Relaxed structures from a DFT study of pyrrole adsorbed on bare Cu2O(111)

They can include metastable forms and reference structures, such as a clean host or a free molecule. Learned potentials proposed many of the starting structures, and made any amorphous part.

A slab (C4Cu64H5NO32), relaxed in r2SCAN+rVV10 with the first 48 atoms held:
106
Lattice="11.9648 0 0 -5.9824 10.3618 0 0 0 30" pbc="T T F"
O 3.5 1.739 5
O 9.482 1.739 5
O 0.509 6.92 5
O 6.491 6.92 5
Cu -1.04 2.603 5.627
Cu 4.942 2.603 5.627
Cu -4.031 7.784 5.627
Cu 1.951 7.784 5.627
Cu 3.378 0.077 5.687
Cu 9.361 0.077 5.687
Cu 2.124 2.662 5.716
Cu 8.107 2.662 5.716
Cu 0.387 5.258 5.687
Cu 6.369 5.258 5.687
Cu -0.867 7.843 5.716
Cu 5.116 7.843 5.716
O 0.505 3.472 6.111
O 6.487 3.472 6.111
O -2.486 8.653 6.111
O 3.496 8.653 6.111
Cu -2.011 4.684 6.224
Cu 3.971 4.684 6.224
Cu -5.002 9.865 6.224
Cu 0.98 9.865 6.224
O -0.15 0.395 7.472
O 5.833 0.395 7.472
O -3.141 5.576 7.472
O 2.841 5.576 7.472
Cu 0.05 3.676 7.914
Cu 6.032 3.676 7.914
Cu -2.941 8.857 7.914
Cu 3.041 8.857 7.914
Cu 1.334 1.229 8.211
Cu 4.325 1.218 8.158
Cu 7.316 1.229 8.211
Cu 10.307 1.218 8.158
Cu -1.658 6.41 8.211
Cu 1.334 6.399 8.158
Cu 4.325 6.41 8.211
Cu 7.316 6.399 8.158
Cu 2.772 3.872 8.253
Cu 8.754 3.872 8.253
Cu -0.219 9.053 8.253
Cu 5.763 9.053 8.253
O 2.842 2.11 8.836
O 8.824 2.11 8.836
O -0.149 7.291 8.836
O 5.833 7.291 8.836
O -0.316 3.627 9.736
O 5.767 3.926 9.741
O -3.199 9.129 9.735
O 2.796 8.925 9.755
Cu -1.72 4.698 10.303
Cu 4.173 4.683 10.319
Cu 1.32 9.914 10.285
Cu 5.822 2.212 10.435
Cu 1.168 4.487 10.442
Cu 7.279 4.803 10.363
Cu 2.706 7.184 10.391
Cu -3.163 7.406 10.418
Cu -1.687 10.006 10.363
Cu -0.263 1.933 10.513
Cu 4.284 9.743 10.511
Cu -4.705 9.874 10.528
Cu 8.734 1.854 10.658
Cu 2.897 2.141 10.668
Cu -0.217 7.014 10.657
Cu 5.942 7.301 10.666
O 5.834 0.464 11.004
O 2.619 5.452 11.041
O -3.167 5.659 10.999
O 11.715 0.239 11.298
Cu 0.092 9.618 12.438
O 8.591 1.512 12.482
O 3.006 2.22 12.507
Cu 8.971 4.494 12.477
O -0.291 6.677 12.483
O 6.077 7.311 12.506
Cu 3.682 5.524 12.607
Cu 1.262 2.8 12.732
Cu -4.32 8.256 12.733
Cu 3.145 0.391 12.756
Cu 2.598 10.057 12.847
Cu 10.13 2.43 12.93
Cu 7.306 2.765 12.899
Cu 4.541 3.171 12.885
Cu -0.466 4.883 12.877
Cu 1.258 7.57 12.938
Cu -1.575 7.928 12.88
Cu 4.353 7.879 12.886
Cu 6.07 5.526 12.959
Cu 11.534 0.067 13.159
O -2.844 9.072 13.439
O -0.325 3.203 13.523
O 2.74 8.387 13.54
O 6.058 3.85 13.605
H 0.901 1.293 14.986
C 0.459 0.31 15.071
H -3.803 9.461 15.153
C 5.083 10.312 15.202
H 10.24 0.646 15.264
N -4.775 9.579 15.433
C 5.06 8.942 15.628
C 6.362 8.532 15.736
H 4.178 8.354 15.82
H 6.771 7.562 15.97

A slab (C4Cu64H5NO32), relaxed in r2SCAN+rVV10 with the first 48 atoms held:
106
Lattice="11.9648 0 0 -5.9824 10.3618 0 0 0 30" pbc="T T F"
O 3.5 1.739 5
O 9.482 1.739 5
O 0.509 6.92 5
O 6.491 6.92 5
Cu -1.04 2.603 5.627
Cu 4.942 2.603 5.627
Cu -4.031 7.784 5.627
Cu 1.951 7.784 5.627
Cu 3.378 0.077 5.687
Cu 9.361 0.077 5.687
Cu 2.124 2.662 5.716
Cu 8.107 2.662 5.716
Cu 0.387 5.258 5.687
Cu 6.369 5.258 5.687
Cu -0.867 7.843 5.716
Cu 5.116 7.843 5.716
O 0.505 3.472 6.111
O 6.487 3.472 6.111
O -2.486 8.653 6.111
O 3.496 8.653 6.111
Cu -2.011 4.684 6.224
Cu 3.971 4.684 6.224
Cu -5.002 9.865 6.224
Cu 0.98 9.865 6.224
O -0.15 0.395 7.472
O 5.833 0.395 7.472
O -3.141 5.576 7.472
O 2.841 5.576 7.472
Cu 0.05 3.676 7.914
Cu 6.032 3.676 7.914
Cu -2.941 8.857 7.914
Cu 3.041 8.857 7.914
Cu 1.334 1.229 8.211
Cu 4.325 1.218 8.158
Cu 7.316 1.229 8.211
Cu 10.307 1.218 8.158
Cu -1.658 6.41 8.211
Cu 1.334 6.399 8.158
Cu 4.325 6.41 8.211
Cu 7.316 6.399 8.158
Cu 2.772 3.872 8.253
Cu 8.754 3.872 8.253
Cu -0.219 9.053 8.253
Cu 5.763 9.053 8.253
O 2.842 2.11 8.836
O 8.824 2.11 8.836
O -0.149 7.291 8.836
O 5.833 7.291 8.836
O 5.619 3.84 9.723
O 2.59 9.175 9.7
O -0.186 3.808 9.755
O -3.167 8.965 9.754
Cu 7.208 4.648 10.262
Cu 1.294 4.803 10.292
Cu 4.21 9.886 10.273
Cu -0.17 2.055 10.354
Cu -1.697 4.628 10.428
Cu 4.183 4.809 10.387
Cu -3.148 7.216 10.378
Cu 2.628 7.48 10.443
Cu -4.668 9.818 10.426
Cu 5.6 2.159 10.512
Cu -1.748 9.885 10.53
Cu 1.119 10.008 10.493
Cu 2.659 1.988 10.658
Cu 8.545 2.252 10.655
Cu -0.241 7.182 10.663
Cu 5.606 7.45 10.655
O 11.742 0.31 10.977
O 8.733 5.463 10.989
O 2.736 5.748 11.06
O 5.635 0.479 11.302
Cu 10.626 0.811 12.415
Cu 7.572 5.866 12.424
O 2.479 1.913 12.498
O 8.182 2.535 12.463
O -0.28 7.04 12.502
O 5.315 7.703 12.471
Cu 2.108 4.878 12.626
Cu 1.109 8.236 12.74
Cu 2.613 0.088 12.759
Cu 3.848 3.122 12.826
Cu 6.632 3.487 12.829
Cu -1.902 7.888 12.755
Cu 3.821 8.71 12.831
Cu 8.26 0.743 12.896
Cu 9.884 3.058 12.927
Cu -0.316 5.252 12.926
Cu 5.227 5.92 12.918
Cu 7.04 8.201 12.869
Cu 0.923 2.786 12.964
Cu 5.287 0.684 13.137
O -3.321 8.771 13.432
O 5.111 4.228 13.497
O 2.291 9.398 13.493
O -0.528 3.607 13.645
H -1.069 9.276 14.998
C 4.854 1.166 15.132
H 3.796 1.387 15.097
C -0.573 10.231 15.097
H 1.425 9.644 15.342
C 5.882 2.043 15.616
N 0.71 10.326 15.577
C 6.99 1.274 15.848
H 5.791 3.108 15.75
H 7.984 1.555 16.158

A slab (C4Cu64H5NO32), relaxed in r2SCAN+rVV10 with the first 48 atoms held:
106
Lattice="11.9648 0 0 -5.9824 10.3618 0 0 0 30" pbc="T T F"
O 3.5 1.739 5
O 9.482 1.739 5
O 0.509 6.92 5
O 6.491 6.92 5
Cu -1.04 2.603 5.627
Cu 4.942 2.603 5.627
Cu -4.031 7.784 5.627
Cu 1.951 7.784 5.627
Cu 3.378 0.077 5.687
Cu 9.361 0.077 5.687
Cu 2.124 2.662 5.716
Cu 8.107 2.662 5.716
Cu 0.387 5.258 5.687
Cu 6.369 5.258 5.687
Cu -0.867 7.843 5.716
Cu 5.116 7.843 5.716
O 0.505 3.472 6.111
O 6.487 3.472 6.111
O -2.486 8.653 6.111
O 3.496 8.653 6.111
Cu -2.011 4.684 6.224
Cu 3.971 4.684 6.224
Cu -5.002 9.865 6.224
Cu 0.98 9.865 6.224
O -0.15 0.395 7.472
O 5.833 0.395 7.472
O -3.141 5.576 7.472
O 2.841 5.576 7.472
Cu 0.05 3.676 7.914
Cu 6.032 3.676 7.914
Cu -2.941 8.857 7.914
Cu 3.041 8.857 7.914
Cu 1.334 1.229 8.211
Cu 4.325 1.218 8.158
Cu 7.316 1.229 8.211
Cu 10.307 1.218 8.158
Cu -1.658 6.41 8.211
Cu 1.334 6.399 8.158
Cu 4.325 6.41 8.211
Cu 7.316 6.399 8.158
Cu 2.772 3.872 8.253
Cu 8.754 3.872 8.253
Cu -0.219 9.053 8.253
Cu 5.763 9.053 8.253
O 2.842 2.11 8.836
O 8.824 2.11 8.836
O -0.149 7.291 8.836
O 5.833 7.291 8.836
O 5.62 3.841 9.723
O 2.588 9.175 9.699
O -0.187 3.81 9.755
O -3.169 8.968 9.753
Cu 7.209 4.648 10.261
Cu 1.295 4.803 10.291
Cu 4.209 9.886 10.271
Cu -0.171 2.057 10.353
Cu -1.698 4.63 10.427
Cu 4.183 4.808 10.386
Cu -3.149 7.218 10.377
Cu 2.627 7.479 10.442
Cu -4.67 9.821 10.427
Cu 5.599 2.159 10.511
Cu -1.75 9.887 10.531
Cu 1.117 10.008 10.493
Cu 2.656 1.993 10.658
Cu 8.544 2.253 10.656
Cu -0.244 7.183 10.663
Cu 5.607 7.454 10.655
O 11.739 0.312 10.977
O 8.732 5.466 10.989
O 2.736 5.747 11.059
O 5.634 0.481 11.304
Cu 10.614 0.819 12.406
Cu 7.565 5.875 12.417
O 2.474 1.924 12.498
O 8.173 2.539 12.462
O -0.286 7.042 12.501
O 5.313 7.713 12.471
Cu 2.098 4.89 12.628
Cu 1.105 8.236 12.74
Cu 2.611 0.099 12.758
Cu 3.842 3.134 12.825
Cu 6.626 3.495 12.828
Cu -1.906 7.894 12.753
Cu 3.815 8.716 12.83
Cu 8.251 0.747 12.897
Cu 9.875 3.063 12.928
Cu -0.324 5.255 12.929
Cu 5.223 5.931 12.918
Cu 7.038 8.21 12.867
Cu 0.917 2.795 12.963
Cu 5.286 0.702 13.136
O -3.322 8.781 13.43
O 5.106 4.239 13.496
O 2.284 9.402 13.491
O -0.538 3.611 13.646
H -1.104 9.301 14.998
C 4.864 1.192 15.131
H 3.81 1.434 15.098
C -0.588 10.246 15.098
H 1.399 9.62 15.346
C 5.91 2.049 15.612
N 0.697 10.316 15.578
H 5.84 3.116 15.746
C 7.003 1.258 15.845
H 8.002 1.521 16.155

A slab (C4Cu64H5NO32), relaxed in r2SCAN+rVV10 with the first 48 atoms held:
106
Lattice="11.9648 0 0 -5.9824 10.3618 0 0 0 30" pbc="T T F"
O 3.5 1.739 5
O 9.482 1.739 5
O 0.509 6.92 5
O 6.491 6.92 5
Cu -1.04 2.603 5.627
Cu 4.942 2.603 5.627
Cu -4.031 7.784 5.627
Cu 1.951 7.784 5.627
Cu 3.378 0.077 5.687
Cu 9.361 0.077 5.687
Cu 2.124 2.662 5.716
Cu 8.107 2.662 5.716
Cu 0.387 5.258 5.687
Cu 6.369 5.258 5.687
Cu -0.867 7.843 5.716
Cu 5.116 7.843 5.716
O 0.505 3.472 6.111
O 6.487 3.472 6.111
O -2.486 8.653 6.111
O 3.496 8.653 6.111
Cu -2.011 4.684 6.224
Cu 3.971 4.684 6.224
Cu -5.002 9.865 6.224
Cu 0.98 9.865 6.224
O -0.15 0.395 7.472
O 5.833 0.395 7.472
O -3.141 5.576 7.472
O 2.841 5.576 7.472
Cu 0.05 3.676 7.914
Cu 6.032 3.676 7.914
Cu -2.941 8.857 7.914
Cu 3.041 8.857 7.914
Cu 1.334 1.229 8.211
Cu 4.325 1.218 8.158
Cu 7.316 1.229 8.211
Cu 10.307 1.218 8.158
Cu -1.658 6.41 8.211
Cu 1.334 6.399 8.158
Cu 4.325 6.41 8.211
Cu 7.316 6.399 8.158
Cu 2.772 3.872 8.253
Cu 8.754 3.872 8.253
Cu -0.219 9.053 8.253
Cu 5.763 9.053 8.253
O 2.842 2.11 8.836
O 8.824 2.11 8.836
O -0.149 7.291 8.836
O 5.833 7.291 8.836
O 5.763 3.942 9.732
O 2.672 8.805 9.736
O -3.209 9.097 9.743
O -0.18 3.751 9.759
Cu -1.668 4.73 10.282
Cu -4.802 9.858 10.315
Cu 1.268 9.877 10.305
Cu -0.274 2.008 10.393
Cu 5.801 2.221 10.42
Cu 7.276 4.819 10.356
Cu -3.159 7.381 10.433
Cu 4.154 9.674 10.429
Cu -1.698 9.978 10.363
Cu 1.305 4.554 10.544
Cu 4.261 4.7 10.524
Cu 2.721 7.112 10.514
Cu 8.78 1.822 10.656
Cu 2.948 2.116 10.665
Cu -0.243 7.028 10.653
Cu 5.875 7.319 10.669
O 11.59 0.271 11.031
O 5.802 0.474 11
O -3.148 5.632 10.998
O 2.747 5.43 11.32
Cu 9.05 4.402 12.415
O 8.725 1.47 12.482
O 3.072 2.108 12.507
O -0.4 6.685 12.473
O 5.957 7.381 12.511
Cu -0.016 9.672 12.477
Cu 0.662 0.294 12.614
Cu 1.335 2.655 12.825
Cu 7.412 2.706 12.836
Cu 4.628 3.076 12.771
Cu -0.443 4.868 12.823
Cu 6.041 5.548 12.76
Cu 4.216 7.923 12.8
Cu 1.134 7.614 12.91
Cu -1.69 7.935 12.884
Cu -4.467 8.32 12.895
Cu 2.533 10.047 12.888
Cu 3.054 0.32 12.953
Cu 10.255 2.381 12.966
Cu 3.193 5.366 13.16
O 6.155 3.854 13.377
O -0.228 3.22 13.569
O 2.629 8.373 13.556
O -2.948 9.005 13.6
H 1.502 6.169 15.028
C 2.196 5.343 15.082
H 0.841 3.737 15.228
C 3.603 5.361 15.199
H 4.204 6.258 15.27
N 1.772 4.088 15.438
C 3.994 4.045 15.616
C 2.852 3.299 15.732
H 5.003 3.708 15.781
H 2.72 2.253 15.962

A slab (C4Cu64H5NO32), relaxed in r2SCAN+rVV10 with the first 48 atoms held:
106
Lattice="11.9648 0 0 -5.9824 10.3618 0 0 0 30" pbc="T T F"
O 3.5 1.739 5
O 9.482 1.739 5
O 0.509 6.92 5
O 6.491 6.92 5
Cu -1.04 2.603 5.627
Cu 4.942 2.603 5.627
Cu -4.031 7.784 5.627
Cu 1.951 7.784 5.627
Cu 3.378 0.077 5.687
Cu 9.361 0.077 5.687
Cu 2.124 2.662 5.716
Cu 8.107 2.662 5.716
Cu 0.387 5.258 5.687
Cu 6.369 5.258 5.687
Cu -0.867 7.843 5.716
Cu 5.116 7.843 5.716
O 0.505 3.472 6.111
O 6.487 3.472 6.111
O -2.486 8.653 6.111
O 3.496 8.653 6.111
Cu -2.011 4.684 6.224
Cu 3.971 4.684 6.224
Cu -5.002 9.865 6.224
Cu 0.98 9.865 6.224
O -0.15 0.395 7.472
O 5.833 0.395 7.472
O -3.141 5.576 7.472
O 2.841 5.576 7.472
Cu 0.05 3.676 7.914
Cu 6.032 3.676 7.914
Cu -2.941 8.857 7.914
Cu 3.041 8.857 7.914
Cu 1.334 1.229 8.211
Cu 4.325 1.218 8.158
Cu 7.316 1.229 8.211
Cu 10.307 1.218 8.158
Cu -1.658 6.41 8.211
Cu 1.334 6.399 8.158
Cu 4.325 6.41 8.211
Cu 7.316 6.399 8.158
Cu 2.772 3.872 8.253
Cu 8.754 3.872 8.253
Cu -0.219 9.053 8.253
Cu 5.763 9.053 8.253
O 2.842 2.11 8.836
O 8.824 2.11 8.836
O -0.149 7.291 8.836
O 5.833 7.291 8.836
O 5.716 3.903 9.736
O -3.267 8.934 9.743
O 2.697 9.109 9.725
O -0.191 3.664 9.753
Cu 1.248 4.708 10.296
Cu 7.312 4.679 10.301
Cu -1.77 9.904 10.274
Cu 5.69 2.193 10.44
Cu 4.222 4.796 10.366
Cu -3.17 7.2 10.392
Cu 2.7 7.392 10.42
Cu 1.213 9.996 10.391
Cu -0.198 1.956 10.486
Cu -1.657 4.537 10.455
Cu -4.749 9.749 10.499
Cu 4.224 9.861 10.47
Cu 2.79 1.831 10.661
Cu 8.666 2.146 10.66
Cu -0.19 7.053 10.663
Cu 5.619 7.25 10.658
O 5.667 0.457 11.038
O 2.705 5.648 11.008
O -3.12 5.473 11.054
O 11.731 0.251 11.232
Cu 2.529 4.436 12.446
O 2.84 1.449 12.485
O 8.504 2.228 12.495
O -0.171 6.751 12.496
O 5.383 7.223 12.49
Cu -0.634 9.64 12.48
Cu 7.772 5.463 12.614
Cu 3.842 8.227 12.719
Cu 8.454 0.405 12.791
Cu 10.244 2.769 12.792
Cu 1.329 2.41 12.924
Cu 4.144 2.68 12.913
Cu 6.94 3.121 12.89
Cu -0.013 4.95 12.854
Cu 5.38 5.435 12.944
Cu 7.096 7.813 12.894
Cu 1.123 8 12.894
Cu -3.126 10.01 12.898
Cu 11.312 0.077 13.038
Cu -1.756 7.579 12.951
O -0.137 3.274 13.511
O 2.43 9.094 13.475
O 5.405 3.76 13.605
O -3.27 8.333 13.559
N 5.083 10.236 14.998
H 10.067 0.056 15.084
H 4.946 8.09 15.201
H -0.147 1.878 15.317
C 5.555 8.96 15.384
C 0.044 0.826 15.457
C 1.096 0.149 15.993
C -5.186 9.113 15.954
H -4.54 8.312 16.277
H 2.005 0.596 16.362
